Hexagonal ScIn2Sb2As from first principles

This crystal was derived from ScIn2P2As (P-6m2; itself a randomly generated crystal) by replacing P by Sb.

We optimised the atoms and lattice with plane-wave r2SCAN+D3(BJ) in VASP, keeping the symmetry. For comparison we relaxed it with PBE+D3(BJ) (VASP).

Computing times, on virtual CPUs of a shared server
Method | k-points | Work | Runs | Total CPU time
r2SCAN+D3(BJ) (VASP) | 9×9×4 | 3 cells of 6 atoms, relaxed | 26 | 59 min
PBE+D3(BJ) (VASP) | 9×9×4 | 3 cells of 6 atoms, relaxed | 26 | 19 min
TPSS (VASP) | 9×9×4 | 3 cells of 6 atoms, fixed geometry | 3 | 64 min
This crystal was computed as one of a series. A total includes any relaxation, mostly from another method's geometry, and further runs for band edges, spin states, other properties or references, whose cells and meshes can differ.

A machine-learned potential finds that this structure, once disturbed, distorts and gains at least 53 meV per atom.

Property | Method and value
Formation energy (eV/atom) | r2SCAN+D3(BJ) gives −0.339, PBE+D3(BJ) gives −0.149
Volume per atom (Å³) | r2SCAN+D3(BJ) gives 33.81, PBE+D3(BJ) gives 33.15

It has no band gap in r2SCAN+D3(BJ), and the states at the Fermi level are mainly Sc d.

data_ScIn2Sb2As
_symmetry_space_group_name_H-M 'P-6m2'
_symmetry_Int_Tables_number 187
_cell_length_a 4.615
_cell_length_b 4.615
_cell_length_c 11.001
_cell_angle_alpha 90
_cell_angle_beta 90
_cell_angle_gamma 120
loop_
_atom_site_label
_atom_site_fract_x
_atom_site_fract_y
_atom_site_fract_z
Sb1 0.6667 0.3333 0.182
Sc1 0.6667 0.3333 0.5
As1 0 0 0.5
In1 0 0 0.2558